Relaxed structures from a DFT study of the reaction Si* + TaCl5(g) → [1 Ta in Si's place, with 1 Cl adsorbed]* + SiCl4(g) at a top Si atom (originally bonded to 4 O) on amorphous SiO2 with 1.4 free OH per nm²

They can include metastable forms and reference structures, such as a clean host or a free molecule. Learned potentials proposed many of the starting structures, and made any amorphous part.

A slab (ClH8O58Si28Ta), relaxed in r2SCAN+rVV10 with the first 34 atoms held:
96
Lattice="12.0481 0 0 -0.1842 12.0409 0 0 0 30" pbc="T T F"
H 6.495 8.504 6
H 1.397 2.37 6.221
H 5.891 4.253 6.189
H 11.44 11.547 6.235
O 0.269 11.591 6.618
O 0.771 2.226 6.933
O 8.161 3.645 7.092
H 10.633 4.226 7.212
Si 6.606 3.958 7.436
Si 6.571 8.685 7.449
Si 0.771 0.764 7.654
O 7.192 10.182 7.744
H 2.94 4.14 7.884
Si 9.444 3.98 8.027
O 5.941 2.668 8.148
O 7.549 7.546 8.092
O 5.076 8.57 8.086
O 2.237 0.405 8.21
O 6.488 5.182 8.481
O 9.145 0.083 8.704
O 11.695 0.874 8.784
O 9.067 5.368 8.81
O 3.884 10.753 8.875
O 9.703 2.679 8.951
Si 7.654 6.183 8.968
Si 7.948 10.878 9.001
Si 3.326 0.06 9.346
Si 10.2 1.178 9.301
Si 4.285 9.267 9.312
O 8.806 9.659 9.647
O 2.968 8.441 9.835
O 6.863 11.426 10.101
O 5.329 9.28 10.562
O 2.308 11.819 10.685
Si 3.053 4.291 9.369
O 3.111 5.885 9.53
O 4.474 1.138 9.642
Si 5.375 2.458 9.628
O 4.422 3.692 10.027
O 1.825 3.657 10.234
O 6.712 2.36 10.537
O 7.332 6.415 10.534
Si 2.856 7.038 10.606
O 10.403 1.082 10.878
O 1.397 6.78 11.28
Si 9.122 9.452 11.261
O 9.126 3.196 11.633
O 4.087 7.113 11.669
O 10.572 10.041 11.653
Si 7.068 11.543 11.699
Si 7.707 2.451 11.779
O 11.791 3.221 11.766
Si 1.36 3.356 11.768
O 8.975 7.926 11.786
Si 10.484 2.307 11.945
Si 5.012 8.431 11.95
Si 7.648 6.991 12.012
O 7.989 10.291 12.076
Si 2.004 0.302 12.152
O 8.159 0.854 12.154
O 2.025 1.942 12.24
O 0.301 11.856 12.442
O 6.421 7.924 12.525
O 5.763 11.816 12.609
O 1.729 4.654 12.721
Si 1.207 6.218 12.803
O 4.215 9.404 12.943
Si 11.29 10.732 12.95
O 6.886 2.996 13.016
O 7.823 5.815 13.101
O 2.824 11.695 13.248
O 10.377 1.599 13.36
O 11.77 6.173 13.498
O 0.145 9.564 13.642
O 1.947 7.402 13.651
Si 9.168 0.565 13.949
O 10.078 11.307 13.917
Si 3.59 10.464 13.987
Si 6.023 12.015 14.262
O 7.614 11.642 14.392
Si 1.255 8.668 14.453
Si 7.166 2.633 14.585
Si 7.898 5.514 14.72
O 8.571 1.87 14.834
O 6.01 1.493 14.857
O 2.485 9.652 14.876
O 4.835 11.075 14.864
O 9.503 5.462 15.007
O 7.192 4.118 15.22
Ta 11.043 6.562 15.22
O 9.77 7.997 15.342
H 10.113 8.896 15.414
O 7.18 6.679 15.572
H 7.701 7.489 15.638
O 0.363 7.927 15.58
Cl 11.803 5.328 16.993

A slab (ClH8O58Si28Ta), relaxed in r2SCAN+rVV10 with the first 34 atoms held:
96
Lattice="12.0481 0 0 -0.1842 12.0409 0 0 0 30" pbc="T T F"
H 6.495 8.504 6
H 1.397 2.37 6.221
H 5.891 4.253 6.189
H 11.44 11.547 6.235
O 0.269 11.591 6.618
O 0.771 2.226 6.933
O 8.161 3.645 7.092
H 10.633 4.226 7.212
Si 6.606 3.958 7.436
Si 6.571 8.685 7.449
Si 0.771 0.764 7.654
O 7.192 10.182 7.744
H 2.94 4.14 7.884
Si 9.444 3.98 8.027
O 5.941 2.668 8.148
O 7.549 7.546 8.092
O 5.076 8.57 8.086
O 2.237 0.405 8.21
O 6.488 5.182 8.481
O 9.145 0.083 8.704
O 11.695 0.874 8.784
O 9.067 5.368 8.81
O 3.884 10.753 8.875
O 9.703 2.679 8.951
Si 7.654 6.183 8.968
Si 7.948 10.878 9.001
Si 3.326 0.06 9.346
Si 10.2 1.178 9.301
Si 4.285 9.267 9.312
O 8.806 9.659 9.647
O 2.968 8.441 9.835
O 6.863 11.426 10.101
O 5.329 9.28 10.562
O 2.308 11.819 10.685
Si 2.97 4.305 9.361
O 3.035 5.897 9.529
O 4.477 1.148 9.649
Si 5.334 2.509 9.63
O 4.333 3.707 10.001
O 1.743 3.675 10.238
O 7.356 6.41 10.541
O 6.591 2.623 10.636
Si 2.842 7.049 10.618
O 10.477 1.099 10.872
O 1.397 6.822 11.327
Si 9.121 9.492 11.285
O 9.15 3.246 11.55
Si 7.728 2.491 11.748
O 4.094 7.116 11.661
Si 7.09 11.601 11.676
Si 1.351 3.366 11.794
O 8.985 7.955 11.798
O 10.544 10.097 11.773
O 8.133 0.918 11.856
Si 10.454 2.32 11.929
O 11.788 3.211 11.887
Si 5.032 8.425 11.944
Si 7.678 6.996 12.011
O 7.973 10.32 12.082
Si 2.037 0.311 12.163
O 2.053 1.955 12.234
O 6.432 7.896 12.527
O 0.343 11.866 12.511
O 5.811 11.882 12.634
O 1.75 4.668 12.731
Si 1.245 6.24 12.846
O 4.279 9.417 12.954
Si 11.358 10.726 13.049
O 7.88 5.819 13.112
O 7.177 2.918 13.177
O 2.889 11.716 13.244
O 10.229 1.615 13.346
O 11.829 6.233 13.568
O 0.249 9.537 13.642
O 2.047 7.393 13.689
Si 3.666 10.492 13.987
O 10.27 11.35 14.144
Si 9.34 0.542 14.221
Si 6.289 0.012 14.263
O 7.723 11.701 14.314
Si 1.358 8.669 14.479
Si 7.392 2.571 14.747
Si 8.049 5.464 14.699
O 2.576 9.675 14.893
O 4.92 11.105 14.866
O 6.17 1.487 14.975
O 9.636 5.444 14.98
O 8.751 1.776 15.206
O 7.377 4.094 15.324
Ta 11.133 6.621 15.321
O 7.379 6.725 15.505
H 8.945 7.839 15.613
O 0.498 7.93 15.631
O 9.902 8.021 15.573
H 6.866 6.53 16.292
Cl 11.799 5.371 17.124

A slab (ClH8O58Si28Ta), relaxed in r2SCAN+rVV10 with the first 34 atoms held:
96
Lattice="12.0481 0 0 -0.1842 12.0409 0 0 0 30" pbc="T T F"
H 6.495 8.504 6
H 1.397 2.37 6.221
H 5.891 4.253 6.189
H 11.44 11.547 6.235
O 0.269 11.591 6.618
O 0.771 2.226 6.933
O 8.161 3.645 7.092
H 10.633 4.226 7.212
Si 6.606 3.958 7.436
Si 6.571 8.685 7.449
Si 0.771 0.764 7.654
O 7.192 10.182 7.744
H 2.94 4.14 7.884
Si 9.444 3.98 8.027
O 5.941 2.668 8.148
O 7.549 7.546 8.092
O 5.076 8.57 8.086
O 2.237 0.405 8.21
O 6.488 5.182 8.481
O 9.145 0.083 8.704
O 11.695 0.874 8.784
O 9.067 5.368 8.81
O 3.884 10.753 8.875
O 9.703 2.679 8.951
Si 7.654 6.183 8.968
Si 7.948 10.878 9.001
Si 3.326 0.06 9.346
Si 10.2 1.178 9.301
Si 4.285 9.267 9.312
O 8.806 9.659 9.647
O 2.968 8.441 9.835
O 6.863 11.426 10.101
O 5.329 9.28 10.562
O 2.308 11.819 10.685
Si 2.971 4.305 9.365
O 3.023 5.897 9.543
Si 5.337 2.508 9.631
O 4.475 1.149 9.651
O 4.337 3.709 10.001
O 1.746 3.674 10.243
O 7.353 6.414 10.539
O 6.603 2.617 10.626
Si 2.836 7.054 10.628
O 10.484 1.096 10.869
Si 9.119 9.483 11.285
O 1.396 6.832 11.353
O 9.157 3.236 11.573
O 4.09 7.121 11.669
Si 7.096 11.598 11.677
Si 7.73 2.484 11.75
Si 1.354 3.367 11.799
O 8.984 7.947 11.795
O 10.545 10.097 11.769
O 8.144 0.911 11.853
Si 10.462 2.307 11.935
O 11.793 3.206 11.896
Si 5.034 8.428 11.944
Si 7.676 6.987 12.018
O 7.975 10.315 12.081
Si 2.047 0.318 12.162
O 2.064 1.96 12.237
O 6.429 7.894 12.532
O 0.347 11.878 12.504
O 5.824 11.882 12.643
O 1.749 4.67 12.74
Si 1.248 6.239 12.87
O 4.282 9.42 12.955
Si 11.371 10.73 13.03
O 7.848 5.8 13.109
O 7.151 2.893 13.168
O 2.897 11.722 13.243
O 10.266 1.569 13.339
O 11.834 6.226 13.607
O 0.268 9.546 13.624
O 2.05 7.389 13.719
Si 3.68 10.502 13.987
Si 9.351 0.529 14.223
O 10.285 11.315 14.164
Si 6.307 0.01 14.273
O 7.741 11.685 14.32
Si 1.372 8.684 14.487
Si 7.402 2.576 14.741
Si 7.94 5.541 14.737
O 2.59 9.689 14.894
O 4.932 11.105 14.869
O 6.193 1.478 14.99
O 9.517 5.651 15.071
O 8.77 1.778 15.182
O 7.392 4.09 15.306
Ta 11.071 6.735 15.292
O 9.902 8.218 15.257
H 10.217 9.126 15.338
O 7.158 6.702 15.539
H 6.205 6.776 15.469
O 0.489 7.999 15.646
Cl 11.653 5.603 17.207

A slab (ClH8O58Si28Ta), relaxed in r2SCAN+rVV10 with the first 34 atoms held:
96
Lattice="12.0481 0 0 -0.1842 12.0409 0 0 0 30" pbc="T T F"
H 6.495 8.504 6
H 1.397 2.37 6.221
H 5.891 4.253 6.189
H 11.44 11.547 6.235
O 0.269 11.591 6.618
O 0.771 2.226 6.933
O 8.161 3.645 7.092
H 10.633 4.226 7.212
Si 6.606 3.958 7.436
Si 6.571 8.685 7.449
Si 0.771 0.764 7.654
O 7.192 10.182 7.744
H 2.94 4.14 7.884
Si 9.444 3.98 8.027
O 5.941 2.668 8.148
O 7.549 7.546 8.092
O 5.076 8.57 8.086
O 2.237 0.405 8.21
O 6.488 5.182 8.481
O 9.145 0.083 8.704
O 11.695 0.874 8.784
O 9.067 5.368 8.81
O 3.884 10.753 8.875
O 9.703 2.679 8.951
Si 7.654 6.183 8.968
Si 7.948 10.878 9.001
Si 3.326 0.06 9.346
Si 10.2 1.178 9.301
Si 4.285 9.267 9.312
O 8.806 9.659 9.647
O 2.968 8.441 9.835
O 6.863 11.426 10.101
O 5.329 9.28 10.562
O 2.308 11.819 10.685
Si 2.971 4.298 9.36
O 3.037 5.891 9.538
Si 5.337 2.508 9.632
O 4.479 1.146 9.65
O 4.335 3.706 10.001
O 1.743 3.647 10.219
O 7.358 6.416 10.541
O 6.594 2.632 10.64
Si 2.842 7.049 10.62
O 10.474 1.091 10.871
O 1.395 6.825 11.321
Si 9.115 9.508 11.282
O 9.16 3.246 11.549
O 4.093 7.124 11.666
Si 7.081 11.614 11.679
Si 7.731 2.503 11.754
Si 1.361 3.349 11.781
O 8.991 7.973 11.79
O 10.534 10.122 11.76
O 8.129 0.927 11.855
Si 10.459 2.312 11.926
O 11.799 3.194 11.884
Si 5.037 8.426 11.948
Si 7.702 6.997 12.005
O 7.961 10.326 12.083
Si 2.036 0.304 12.163
O 2.066 1.944 12.233
O 6.438 7.881 12.544
O 0.336 11.873 12.51
O 5.804 11.907 12.64
O 1.781 4.656 12.692
Si 1.227 6.206 12.824
O 4.308 9.407 12.988
Si 11.349 10.736 13.039
O 7.949 5.84 13.11
O 7.19 2.937 13.183
O 2.871 11.687 13.245
O 10.231 1.601 13.339
O 11.816 6.161 13.537
O 0.219 9.535 13.633
O 2.006 7.364 13.696
Si 3.649 10.477 14.005
O 10.262 11.338 14.148
Si 9.338 0.537 14.224
Si 6.279 0.051 14.272
O 7.712 11.709 14.314
Si 1.301 8.637 14.464
Si 8.004 5.616 14.739
Si 7.453 2.612 14.754
O 2.537 9.638 14.881
O 4.898 11.141 14.868
O 6.209 1.531 14.986
H 6.716 7.42 14.971
O 9.563 5.921 15.131
O 8.785 1.768 15.217
O 7.581 4.133 15.313
Ta 11.395 6.251 15.448
O 7.003 6.651 15.47
O 0.372 7.888 15.586
O 0.379 4.694 15.669
H 0.521 4.318 16.543
Cl 11.032 6.37 17.766
